Relaxed surfaces of Mg4ZrN4 (P-1)

Miller indices refer to the conventional cell with roughly a = 5.6 Å, b = 5.7 Å, c = 8.5 Å, alpha = 70.5°, beta = 81.1°, gamma = 67.4°. A slab's termination, or an adsorbate's site, needn't be the most stable one. Unless it was free, the lattice is the bulk crystal's, which may come from another functional.

A (10-1) slab with CO added as an adsorbate (1 C, 32 Mg, 32 N, 1 O and 8 Zr atoms), relaxed in r2SCAN with the first 36 atoms held:
74
Lattice="4.9484 9.5671 0 -11.2777 0 0 0 0 22.9786" pbc="T T F"
Mg -3.83 7.092 6.357
Mg 1.809 7.092 6.357
N -4.624 8.905 6.671
N 1.015 8.905 6.671
N -4.821 5.367 6.755
N 0.818 5.367 6.755
Mg -10.237 1.2 6.851
Mg -4.598 1.2 6.851
Mg -6.743 5.687 7.236
Mg -1.104 5.687 7.236
Mg -7.794 0.14 7.4
Mg -2.155 0.14 7.4
N -2.066 7.525 7.356
N 3.573 7.525 7.356
N -8.695 2.132 7.725
N -3.057 2.132 7.725
Zr -3.818 4.106 8.013
Zr 1.821 4.106 8.013
Zr -5.966 8.352 8.114
Zr -0.327 8.352 8.114
N -5.943 0.791 8.454
N -0.305 0.791 8.454
Mg -6.91 2.701 8.87
Mg -1.271 2.701 8.87
N -7.771 4.924 8.95
N -2.132 4.924 8.95
Mg -3.034 6.994 9.226
Mg 2.604 6.994 9.226
Mg -9.768 1.69 9.614
Mg -4.13 1.69 9.614
N -5.107 7.217 9.611
N 0.532 7.217 9.611
N -4.946 3.641 9.677
N 0.693 3.641 9.677
Mg -5.977 5.421 10.005
Mg -0.339 5.421 10.005
Mg -6.621 0.401 10.514
Mg -0.998 0.381 10.469
N -7.708 2.157 10.818
N -2.005 2.188 10.792
Mg -8.473 4.164 10.839
Mg -2.869 4.144 10.855
N 3.109 8.133 10.887
N -2.583 8.199 10.955
Mg -4.662 8.387 11.268
Mg 1.058 8.372 11.257
N -4.786 0.871 11.523
N -10.512 0.899 11.556
Mg -0.116 3.145 11.565
Mg -5.751 3.094 11.714
N -6.659 5.016 11.986
N -1.065 5.046 12.005
Zr -3.119 1.733 12.449
Zr -7.341 6.952 12.391
Zr -1.68 7.033 12.402
Zr -8.896 1.847 12.472
N 1.654 3.735 12.627
N -3.896 3.689 12.74
Mg -4.812 5.632 13.064
Mg 0.86 5.653 13.069
N -5.621 7.833 13.135
N 0.114 7.777 13.149
Mg -0.278 0.097 13.239
Mg -5.438 0.113 13.366
Mg -2.367 4.612 13.63
N -2.221 0.396 13.728
Mg -7.945 4.42 13.671
N -3.028 6.474 13.842
O -7.192 2.546 13.929
N 2.651 6.347 13.862
N -8.227 0.526 14.183
C -7.101 1.195 14.194
Mg -3.96 8.174 14.229
Mg 1.885 8.168 14.186

A (10-1) slab with CO added as an adsorbate (1 C, 32 Mg, 32 N, 1 O and 8 Zr atoms), relaxed in r2SCAN with the first 36 atoms held:
74
Lattice="4.9484 9.5671 0 -11.2777 0 0 0 0 22.9786" pbc="T T F"
Mg -3.83 7.092 6.357
Mg 1.809 7.092 6.357
N -4.624 8.905 6.671
N 1.015 8.905 6.671
N -4.821 5.367 6.755
N 0.818 5.367 6.755
Mg -10.237 1.2 6.851
Mg -4.598 1.2 6.851
Mg -6.743 5.687 7.236
Mg -1.104 5.687 7.236
Mg -7.794 0.14 7.4
Mg -2.155 0.14 7.4
N -2.066 7.525 7.356
N 3.573 7.525 7.356
N -8.695 2.132 7.725
N -3.057 2.132 7.725
Zr -3.818 4.106 8.013
Zr 1.821 4.106 8.013
Zr -5.966 8.352 8.114
Zr -0.327 8.352 8.114
N -5.943 0.791 8.454
N -0.305 0.791 8.454
Mg -6.91 2.701 8.87
Mg -1.271 2.701 8.87
N -7.771 4.924 8.95
N -2.132 4.924 8.95
Mg -3.034 6.994 9.226
Mg 2.604 6.994 9.226
Mg -9.768 1.69 9.614
Mg -4.13 1.69 9.614
N -5.107 7.217 9.611
N 0.532 7.217 9.611
N -4.946 3.641 9.677
N 0.693 3.641 9.677
Mg -5.977 5.421 10.005
Mg -0.339 5.421 10.005
Mg -6.633 0.399 10.515
Mg -1.01 0.363 10.483
N -7.707 2.176 10.791
N -2.04 2.162 10.781
Mg -8.46 4.198 10.828
Mg -2.882 4.126 10.859
N 3.118 8.098 10.917
N -2.581 8.196 10.975
Mg -4.65 8.381 11.285
Mg 1.052 8.353 11.273
N -10.535 0.907 11.546
N -4.835 0.865 11.567
Mg -0.147 3.147 11.551
Mg -5.74 3.073 11.701
N -6.631 5.009 12.014
N -1.07 5.025 11.99
Zr -8.937 1.903 12.411
Zr -7.294 6.96 12.438
Zr -1.673 7.003 12.412
Zr -3.136 1.699 12.463
N 1.656 3.775 12.601
N -3.891 3.653 12.752
Mg -4.778 5.601 13.092
Mg 0.886 5.678 13.07
N 0.133 7.757 13.132
N -5.553 7.863 13.184
Mg -0.237 0.113 13.279
Mg -5.567 0.074 13.401
Mg -2.343 4.561 13.627
N -2.186 0.39 13.732
Mg -7.916 4.386 13.675
N -3.007 6.409 13.843
O -7.198 2.341 13.93
N 2.686 6.338 13.882
Mg 1.89 8.171 14.181
C -7.903 1.153 14.257
Mg -3.83 8.146 14.293
N -7.296 0.056 14.499

A (10-1) slab (32 Mg, 32 N and 8 Zr atoms), relaxed in r2SCAN with the first 36 atoms held:
72
Lattice="4.9484 9.5671 0 -11.2777 0 0 0 0 22.9786" pbc="T T F"
Mg -3.83 7.092 6.357
Mg 1.809 7.092 6.357
N -4.624 8.905 6.671
N 1.015 8.905 6.671
N -4.821 5.367 6.755
N 0.818 5.367 6.755
Mg -10.237 1.2 6.851
Mg -4.598 1.2 6.851
Mg -6.743 5.687 7.236
Mg -1.104 5.687 7.236
Mg -7.794 0.14 7.4
Mg -2.155 0.14 7.4
N -2.066 7.525 7.356
N 3.573 7.525 7.356
N -8.695 2.132 7.725
N -3.057 2.132 7.725
Zr -3.818 4.106 8.013
Zr 1.821 4.106 8.013
Zr -5.966 8.352 8.114
Zr -0.327 8.352 8.114
N -5.943 0.791 8.454
N -0.305 0.791 8.454
Mg -6.91 2.701 8.87
Mg -1.271 2.701 8.87
N -7.771 4.924 8.95
N -2.132 4.924 8.95
Mg -3.034 6.994 9.226
Mg 2.604 6.994 9.226
Mg -9.768 1.69 9.614
Mg -4.13 1.69 9.614
N -5.107 7.217 9.611
N 0.532 7.217 9.611
N -4.946 3.641 9.677
N 0.693 3.641 9.677
Mg -5.977 5.421 10.005
Mg -0.339 5.421 10.005
Mg -6.633 0.403 10.474
Mg -0.994 0.401 10.476
N -7.662 2.183 10.802
N -2.025 2.182 10.804
Mg -8.479 4.135 10.867
Mg -2.842 4.132 10.866
N -2.553 8.173 10.868
N 3.085 8.17 10.868
Mg -4.625 8.397 11.253
Mg 1.013 8.397 11.253
N -10.476 0.9 11.53
N -4.835 0.899 11.527
Mg -5.701 3.122 11.609
Mg -0.063 3.122 11.608
N -6.668 5.033 12.023
N -1.029 5.026 12.022
Zr -7.334 7.038 12.366
Zr -1.692 7.031 12.361
Zr -8.792 1.721 12.467
Zr -3.153 1.718 12.469
N -3.916 3.691 12.756
N 1.724 3.692 12.752
Mg -4.815 5.684 13.079
Mg 0.823 5.68 13.083
N -5.594 7.865 13.123
N 0.042 7.861 13.121
Mg -5.871 0.132 13.234
Mg -0.226 0.136 13.247
Mg -8.011 4.621 13.628
Mg -2.373 4.62 13.631
N -7.787 0.462 13.723
N -2.15 0.453 13.722
N -3.034 6.485 13.806
N 2.601 6.484 13.81
Mg -3.827 8.3 14.117
Mg 1.804 8.297 14.126

A (10-1) slab (32 Mg, 32 N and 8 Zr atoms), relaxed in HSE06+D4 with the first 36 atoms held:
72
Lattice="4.9484 9.5671 0 -11.2777 0 0 0 0 22.9786" pbc="T T F"
Mg -3.83 7.092 6.357
Mg 1.809 7.092 6.357
N -4.624 8.905 6.671
N 1.015 8.905 6.671
N -4.821 5.367 6.755
N 0.818 5.367 6.755
Mg -10.237 1.2 6.851
Mg -4.598 1.2 6.851
Mg -6.743 5.687 7.236
Mg -1.104 5.687 7.236
Mg -7.794 0.14 7.4
Mg -2.155 0.14 7.4
N -2.066 7.525 7.356
N 3.573 7.525 7.356
N -8.695 2.132 7.725
N -3.057 2.132 7.725
Zr -3.818 4.106 8.013
Zr 1.821 4.106 8.013
Zr -5.966 8.352 8.114
Zr -0.327 8.352 8.114
N -5.943 0.791 8.454
N -0.305 0.791 8.454
Mg -6.91 2.701 8.87
Mg -1.271 2.701 8.87
N -7.771 4.923 8.95
N -2.132 4.923 8.95
Mg -3.034 6.994 9.226
Mg 2.604 6.994 9.226
Mg -9.768 1.69 9.614
Mg -4.13 1.69 9.614
N -5.107 7.217 9.611
N 0.532 7.217 9.611
N -4.946 3.641 9.677
N 0.693 3.641 9.677
Mg -5.977 5.421 10.005
Mg -0.339 5.421 10.005
Mg -6.632 0.408 10.465
Mg -0.993 0.408 10.465
N -7.664 2.182 10.795
N -2.026 2.182 10.795
Mg -8.481 4.128 10.849
Mg -2.842 4.128 10.849
N -2.548 8.178 10.849
N 3.091 8.178 10.849
Mg -4.615 8.404 11.233
Mg 1.023 8.404 11.233
N -10.474 0.906 11.517
N -4.836 0.906 11.517
Mg -5.701 3.132 11.591
Mg -0.062 3.132 11.591
N -6.665 5.034 12.003
N -1.026 5.034 12.003
Zr -7.325 7.036 12.32
Zr -1.686 7.036 12.32
Zr -8.797 1.725 12.442
Zr -3.158 1.725 12.442
N -3.914 3.691 12.729
N 1.725 3.691 12.729
Mg -4.81 5.686 13.03
Mg 0.829 5.686 13.03
N -5.608 7.864 13.09
N 0.031 7.864 13.09
Mg -5.881 0.129 13.218
Mg -0.242 0.129 13.218
Mg -8.017 4.634 13.585
Mg -2.378 4.634 13.585
N -7.802 0.461 13.681
N -2.164 0.461 13.681
N -3.034 6.495 13.74
N 2.604 6.495 13.74
Mg -3.836 8.294 14.066
Mg 1.803 8.294 14.066

A (10-1) slab with CO added as an adsorbate (1 C, 32 Mg, 32 N, 1 O and 8 Zr atoms), relaxed in HSE06+D4 with the first 36 atoms held:
74
Lattice="4.9484 9.5671 0 -11.2777 0 0 0 0 22.9786" pbc="T T F"
Mg -3.83 7.092 6.357
Mg 1.809 7.092 6.357
N -4.624 8.905 6.671
N 1.015 8.905 6.671
N -4.821 5.367 6.755
N 0.818 5.367 6.755
Mg -10.237 1.2 6.851
Mg -4.598 1.2 6.851
Mg -6.743 5.687 7.236
Mg -1.104 5.687 7.236
Mg -7.794 0.14 7.4
Mg -2.155 0.14 7.4
N -2.066 7.525 7.356
N 3.573 7.525 7.356
N -8.695 2.132 7.725
N -3.057 2.132 7.725
Zr -3.818 4.106 8.013
Zr 1.821 4.106 8.013
Zr -5.966 8.352 8.114
Zr -0.327 8.352 8.114
N -5.943 0.791 8.454
N -0.305 0.791 8.454
Mg -6.91 2.701 8.87
Mg -1.271 2.701 8.87
N -7.771 4.924 8.95
N -2.132 4.924 8.95
Mg -3.034 6.994 9.226
Mg 2.604 6.994 9.226
Mg -9.768 1.69 9.614
Mg -4.13 1.69 9.614
N -5.107 7.217 9.611
N 0.532 7.217 9.611
N -4.946 3.641 9.677
N 0.693 3.641 9.677
Mg -5.977 5.421 10.005
Mg -0.339 5.421 10.005
Mg -6.62 0.41 10.502
Mg -0.997 0.388 10.459
N -7.711 2.158 10.803
N -2.006 2.188 10.784
Mg -2.869 4.139 10.837
Mg -8.473 4.162 10.82
N 3.117 8.137 10.867
N -2.576 8.209 10.93
Mg -4.651 8.396 11.243
Mg 1.069 8.382 11.235
N -10.507 0.906 11.543
N -4.781 0.879 11.502
Mg -0.117 3.155 11.546
Mg -5.75 3.104 11.691
N -6.651 5.023 11.964
N -1.058 5.053 11.981
Zr -7.328 6.956 12.35
Zr -3.126 1.742 12.425
Zr -8.9 1.86 12.442
Zr -1.669 7.037 12.352
N 1.657 3.74 12.6
N -3.889 3.692 12.713
Mg -4.803 5.64 13.014
Mg 0.868 5.661 13.014
N -5.624 7.838 13.1
N 0.106 7.782 13.105
Mg -0.288 0.094 13.209
Mg -5.448 0.113 13.325
Mg -7.944 4.433 13.621
Mg -2.367 4.63 13.582
N -2.232 0.404 13.681
N 2.654 6.36 13.795
N -3.022 6.489 13.771
O -7.196 2.551 13.889
N -8.215 0.536 14.112
C -7.097 1.212 14.136
Mg 1.878 8.171 14.12
Mg -3.942 8.186 14.157
